Relaxed structures: Fm-3m LiI(100) on Fd-3m ZnRh2O4(100)

2 cells of LiI(100) on 1 of ZnRh2O4(100), with [010] along [011]; the film is strained by +0.7% and +0.7% in the plane and −0.3% along its normal. The learned potential PET-MAD placed the film on the substrate, for up to three pairs of terminations. DFT then relaxed up to 6 Å on each side of the interface, with the rest of the substrate held and the rest of the film rigid, and the same atoms of each slab alone.

The interface (14 I, 14 Li, 44 O, 22 Rh and 11 Zn atoms), relaxed in r2SCAN+rVV10:
105
Lattice="6.0143 0 0 0 6.0143 0 0 0 57.6" pbc="T T F"
O 1.665 3.435 7.118
Rh 0.313 4.628 7.463
O 4.829 5.679 7.571
Zn 2.681 2.93 8.568
Rh 4.527 5.96 9.442
O 2.981 1.316 9.53
O 6.008 1.282 9.492
O 0.009 4.556 9.456
Rh 1.445 5.937 9.488
O 2.994 4.582 9.59
Zn 5.99 2.848 10.575
O 1.644 0.003 11.545
O 4.38 0.005 11.54
Rh 3.003 1.497 11.601
Rh 3.007 4.51 11.612
O 1.618 3.003 11.692
O 4.376 3.005 11.695
Zn 6.002 0 12.662
O 3.007 1.62 13.649
O 3.007 4.395 13.649
Rh 1.504 3.007 13.731
Rh 4.511 3.007 13.731
O 0 1.62 13.813
O 0 4.395 13.813
Zn 3.007 0 14.794
O 1.388 3.007 15.775
O 4.627 3.007 15.775
O 1.388 0 15.94
O 4.627 0 15.94
Rh 0 1.504 15.857
Rh 0 4.511 15.857
Zn 3.007 3.007 16.921
O 0 1.388 17.902
O 0 4.627 17.902
Rh 1.504 0 17.984
Rh 4.511 0 17.984
O 3.007 1.388 18.066
O 3.007 4.627 18.066
Zn 0 3.007 19.047
O 1.62 0 20.028
O 4.395 0 20.028
Rh 3.007 1.504 20.11
Rh 3.007 4.511 20.11
O 1.62 3.007 20.192
O 4.395 3.007 20.192
Zn 0 0 21.174
O 3.007 1.62 22.155
Rh 1.504 3.007 22.237
Rh 4.511 3.007 22.237
O 3.007 4.395 22.155
O 0 1.62 22.319
O 0 4.395 22.319
Zn 3.007 0 23.3
O 1.388 3.007 24.281
O 4.627 3.007 24.281
O 1.388 0 24.445
O 4.627 0 24.445
Rh 0 1.504 24.363
Rh 0 4.511 24.363
Zn 3.004 2.997 25.439
O 0.007 1.371 26.396
O 0.011 4.631 26.404
Rh 1.519 0 26.487
O 3.006 4.651 26.548
Rh 4.523 6.014 26.485
O 3.022 1.375 26.571
Zn 0.121 2.984 27.528
O 1.75 2.998 28.523
O 1.707 5.995 28.545
O 4.46 6.007 28.52
Rh 3.072 1.516 28.636
Rh 3.114 4.448 28.598
O 4.487 2.986 28.663
Zn 0.109 5.66 29.496
O 3.142 1.795 30.537
Rh 4.089 3.405 30.685
O 5.578 4.553 30.869
Li 2.942 1.187 32.291
I 0.078 1.415 32.452
Li 0.104 4.465 32.623
I 2.939 4.411 32.799
Li 0.085 1.339 35.479
I 3.096 1.306 35.574
I 0.096 4.34 35.593
Li 3.182 4.243 35.75
I 0.089 1.322 38.572
Li 3.096 1.322 38.572
Li 0.089 4.329 38.572
I 3.096 4.329 38.572
Li 0.089 1.322 41.548
I 3.096 1.322 41.548
I 0.089 4.329 41.548
Li 3.096 4.329 41.548
I 0.089 1.322 44.525
Li 3.096 1.322 44.525
Li 0.089 4.329 44.525
I 3.096 4.329 44.525
I 3.099 1.322 47.431
I 0.092 4.329 47.431
Li 0.104 1.333 47.557
Li 3.111 4.34 47.557
Li 3.098 1.328 50.221
Li 0.091 4.335 50.221
I 0.092 1.322 50.475
I 3.099 4.329 50.475

The strained slab of Fm-3m LiI(100) alone (14 I and 14 Li atoms), relaxed in r2SCAN+rVV10:
28
Lattice="6.0143 0 0 0 6.0143 0 0 0 32" pbc="T T F"
I 0.111 1.344 7.074
I 3.118 4.351 7.074
Li 3.116 1.347 7.328
Li 0.109 4.354 7.328
Li 0.11 1.347 9.993
Li 3.117 4.355 9.993
I 3.118 1.345 10.117
I 0.111 4.352 10.117
I 0.108 1.343 13.023
Li 3.115 1.343 13.023
Li 0.108 4.351 13.023
I 3.115 4.351 13.023
Li 0.108 1.343 15.999
I 3.115 1.343 15.999
I 0.108 4.351 15.999
Li 3.115 4.351 15.999
I 0.108 1.343 18.976
Li 3.115 1.343 18.976
Li 0.108 4.351 18.976
I 3.115 4.351 18.976
I 3.119 1.344 21.882
I 0.112 4.351 21.882
Li 0.123 1.355 22.008
Li 3.131 4.362 22.008
Li 3.118 1.35 24.672
Li 0.11 4.357 24.672
I 0.111 1.344 24.926
I 3.118 4.351 24.926
